Relaxed surfaces of LuC4Al3Si (P3m1)

Miller indices refer to the conventional cell with roughly a = 3.3 Å, c = 11.0 Å. A slab's termination, or an adsorbate's site, needn't be the most stable one. Unless it was free, the lattice is the bulk crystal's, which may come from another functional.

A (11-20) slab with H added as an adsorbate (15 Al, 20 C, 1 H, 5 Lu and 5 Si atoms, net moment 1 μB), relaxed in r2SCAN with the first 27 atoms held:
46
Lattice="5.7539 0 0 0 11.0234 0 0 0 21.884" pbc="T T F"
Lu 0.011 0.123 6.323
C 1.922 6.715 6.319
Al 3.897 7.009 6.329
C 3.902 9.123 6.288
C 1.845 1.455 6.438
Al 2.034 8.658 6.432
Al 3.507 2.469 6.641
C 3.799 4.382 6.57
Si 2.121 4.993 6.708
Lu 2.862 0.022 7.925
C 0.963 9.472 7.944
C 4.782 1.468 7.969
Al 0.944 2.332 8.007
Al 0.947 6.81 8.026
C 4.806 6.751 8.033
Al 4.836 8.786 7.981
C 0.944 4.391 8.094
Si 4.766 4.868 8.078
Lu 5.747 0.081 9.692
C 1.896 1.469 9.692
Al 3.773 2.302 9.692
C 3.851 4.33 9.692
Si 1.958 4.859 9.692
C 1.93 6.787 9.692
Al 3.853 7.067 9.692
Al 1.922 8.815 9.692
C 3.876 9.329 9.692
C 0.952 4.357 11.3
Si 4.804 4.888 11.31
Al 4.825 8.788 11.347
C 4.792 1.417 11.419
Al 0.925 2.315 11.352
C 4.844 6.768 11.353
Al 0.998 7.026 11.399
C 0.975 9.404 11.419
Lu 2.853 10.985 11.465
Si 2.145 5.036 12.642
Al 3.593 2.461 12.661
C 3.798 4.351 12.779
C 1.891 1.457 12.961
Al 3.897 7.128 13.015
C 3.917 9.203 13.044
C 1.967 6.749 13.084
Lu 5.714 10.887 13.097
Al 1.982 8.755 13.222
H 1.502 1.88 13.909

A (11-20) slab with H added as an adsorbate (15 Al, 20 C, 1 H, 5 Lu and 5 Si atoms, net moment 1 μB), relaxed in r2SCAN with the first 27 atoms held:
46
Lattice="5.7539 0 0 0 11.0234 0 0 0 21.884" pbc="T T F"
Lu 0.011 0.123 6.323
C 1.922 6.715 6.319
Al 3.897 7.009 6.329
C 3.902 9.123 6.288
C 1.845 1.455 6.438
Al 2.034 8.658 6.432
Al 3.507 2.469 6.641
C 3.799 4.382 6.57
Si 2.121 4.993 6.708
Lu 2.862 0.022 7.925
C 0.963 9.472 7.944
C 4.782 1.468 7.969
Al 0.944 2.332 8.007
Al 0.947 6.81 8.026
C 4.806 6.751 8.033
Al 4.836 8.786 7.981
C 0.944 4.391 8.094
Si 4.766 4.868 8.078
Lu 5.747 0.081 9.692
C 1.896 1.469 9.692
Al 3.773 2.302 9.692
C 3.851 4.33 9.692
Si 1.958 4.859 9.692
C 1.93 6.787 9.692
Al 3.853 7.067 9.692
Al 1.922 8.815 9.692
C 3.876 9.329 9.692
C 0.949 4.364 11.296
Si 4.801 4.885 11.313
C 4.779 1.424 11.39
Al 0.9 2.326 11.365
C 4.842 6.763 11.351
Al 0.997 7.015 11.402
Al 4.839 8.785 11.353
C 0.981 9.397 11.425
Lu 2.891 10.937 11.453
Al 3.554 2.442 12.648
Si 2.143 5.036 12.647
C 3.782 4.329 12.76
C 1.875 1.414 12.872
Al 3.888 7.148 13.007
C 3.89 9.209 13.011
C 1.963 6.746 13.092
Lu 5.745 10.928 13.106
Al 1.973 8.753 13.221
H 1.064 9.539 14.353

A (11-20) slab with H added as an adsorbate (15 Al, 20 C, 1 H, 5 Lu and 5 Si atoms, net moment 1 μB), relaxed in r2SCAN with the first 27 atoms held:
46
Lattice="5.7539 0 0 0 11.0234 0 0 0 21.884" pbc="T T F"
Lu 0.011 0.123 6.323
C 1.922 6.715 6.319
Al 3.897 7.009 6.329
C 3.902 9.123 6.288
C 1.845 1.455 6.438
Al 2.034 8.658 6.432
Al 3.507 2.469 6.641
C 3.799 4.382 6.57
Si 2.121 4.993 6.708
Lu 2.862 0.022 7.925
C 0.963 9.472 7.944
C 4.782 1.468 7.969
Al 0.944 2.332 8.007
Al 0.947 6.81 8.026
C 4.806 6.751 8.033
Al 4.836 8.786 7.981
C 0.944 4.391 8.094
Si 4.766 4.868 8.078
Lu 5.747 0.081 9.692
C 1.896 1.469 9.692
Al 3.773 2.302 9.692
C 3.851 4.33 9.692
Si 1.958 4.859 9.692
C 1.93 6.787 9.692
Al 3.853 7.067 9.692
Al 1.922 8.815 9.692
C 3.876 9.329 9.692
Si 4.804 4.852 11.239
Al 0.926 2.365 11.319
C 0.94 4.399 11.26
C 4.84 6.752 11.348
C 4.8 1.499 11.395
Al 1.002 6.818 11.396
Al 4.834 8.751 11.477
C 0.995 9.45 11.455
Lu 2.889 10.997 11.467
Al 3.606 2.527 12.677
C 3.782 4.448 12.776
C 1.91 1.548 12.869
Si 1.92 4.863 12.887
Al 2.245 8.611 12.945
Lu 5.742 0.001 13.031
Al 3.865 6.442 12.989
C 3.942 9.529 13.036
C 1.957 6.725 13.087
H 1.301 4.142 14.029

A (11-20) slab (15 Al, 20 C, 5 Lu and 5 Si atoms), relaxed in r2SCAN with the first 27 atoms held:
45
Lattice="5.7539 0 0 0 11.0234 0 0 0 21.884" pbc="T T F"
Lu 0.011 0.123 6.323
C 1.922 6.715 6.319
Al 3.897 7.009 6.329
C 3.902 9.123 6.288
C 1.845 1.455 6.438
Al 2.034 8.658 6.432
Al 3.507 2.469 6.641
C 3.799 4.382 6.57
Si 2.121 4.993 6.708
Lu 2.862 0.022 7.925
C 0.963 9.472 7.944
C 4.782 1.468 7.969
Al 0.944 2.332 8.007
Al 0.947 6.81 8.026
C 4.806 6.751 8.033
Al 4.836 8.786 7.981
C 0.944 4.391 8.094
Si 4.766 4.868 8.078
Lu 5.747 0.081 9.692
C 1.896 1.469 9.692
Al 3.773 2.302 9.692
C 3.851 4.33 9.692
Si 1.958 4.859 9.692
C 1.93 6.787 9.692
Al 3.853 7.067 9.692
Al 1.922 8.815 9.692
C 3.876 9.329 9.692
C 0.943 4.391 11.291
Si 4.767 4.868 11.306
C 4.782 1.468 11.417
Al 0.944 2.332 11.377
Al 0.947 6.808 11.358
C 4.806 6.751 11.351
Al 4.836 8.786 11.403
C 0.963 9.473 11.442
Lu 2.862 0.021 11.459
Al 3.508 2.469 12.743
Si 2.121 4.992 12.676
C 3.798 4.381 12.813
C 1.845 1.455 12.945
Al 2.034 8.658 12.952
Lu 0.012 0.123 13.061
C 1.921 6.715 13.066
Al 3.897 7.009 13.056
C 3.901 9.122 13.094

A (11-20) slab (15 Al, 20 C, 5 Lu and 5 Si atoms), relaxed in HSE06+D4 with the first 27 atoms held:
45
Lattice="5.7539 0 0 0 11.0234 0 0 0 21.884" pbc="T T F"
Lu 0.011 0.123 6.323
C 1.922 6.715 6.319
Al 3.897 7.009 6.329
C 3.902 9.123 6.288
C 1.845 1.455 6.438
Al 2.034 8.658 6.432
Al 3.507 2.469 6.641
C 3.799 4.382 6.57
Si 2.121 4.993 6.708
Lu 2.862 0.022 7.925
C 0.963 9.472 7.944
C 4.782 1.468 7.969
Al 0.944 2.332 8.007
Al 0.947 6.81 8.026
C 4.806 6.751 8.033
Al 4.836 8.786 7.981
C 0.944 4.391 8.094
Si 4.766 4.868 8.078
Lu 5.747 0.081 9.692
C 1.896 1.469 9.692
Al 3.773 2.302 9.692
C 3.851 4.33 9.692
Si 1.958 4.859 9.692
C 1.93 6.787 9.692
Al 3.853 7.067 9.692
Al 1.922 8.815 9.692
C 3.876 9.329 9.692
C 0.94 4.38 11.273
Si 4.775 4.867 11.284
C 4.814 6.748 11.333
Al 0.943 6.849 11.339
Lu 2.864 0.02 11.446
C 4.779 1.472 11.404
Al 0.943 2.331 11.356
Al 4.832 8.784 11.391
C 0.962 9.459 11.429
Si 2.122 5.003 12.62
Al 3.495 2.484 12.697
C 3.794 4.393 12.786
C 1.846 1.459 12.928
Al 2.047 8.65 12.918
C 1.918 6.714 13.034
Al 3.894 6.997 13.021
Lu 0.014 0.133 13.059
C 3.905 9.112 13.083

A (11-20) slab with H added as an adsorbate (15 Al, 20 C, 1 H, 5 Lu and 5 Si atoms, net moment 1 μB), relaxed in HSE06+D4 with the first 27 atoms held:
46
Lattice="5.7539 0 0 0 11.0234 0 0 0 21.884" pbc="T T F"
Lu 0.011 0.123 6.323
C 1.922 6.715 6.319
Al 3.897 7.009 6.329
C 3.902 9.123 6.288
C 1.845 1.455 6.438
Al 2.034 8.658 6.432
Al 3.507 2.469 6.641
C 3.799 4.382 6.57
Si 2.121 4.993 6.708
Lu 2.862 0.022 7.925
C 0.963 9.472 7.944
C 4.782 1.468 7.969
Al 0.944 2.332 8.007
Al 0.947 6.81 8.026
C 4.806 6.751 8.033
Al 4.836 8.786 7.981
C 0.944 4.391 8.094
Si 4.766 4.868 8.078
Lu 5.747 0.081 9.692
C 1.896 1.469 9.692
Al 3.773 2.302 9.692
C 3.851 4.33 9.692
Si 1.958 4.859 9.692
C 1.93 6.787 9.692
Al 3.853 7.067 9.692
Al 1.922 8.815 9.692
C 3.876 9.329 9.692
Al 0.921 2.32 11.332
C 0.948 4.356 11.282
Si 4.807 4.888 11.291
C 4.849 6.766 11.337
Al 4.825 8.787 11.331
C 4.79 1.42 11.406
Al 0.994 7.04 11.382
C 0.971 9.401 11.402
Lu 2.853 10.983 11.455
Al 3.578 2.476 12.615
Si 2.148 5.045 12.597
C 3.793 4.358 12.751
C 1.889 1.466 12.94
Al 3.889 7.132 12.98
C 3.913 9.199 13.022
C 1.965 6.747 13.058
Lu 5.712 10.889 13.092
Al 1.979 8.751 13.19
H 1.514 1.899 13.888
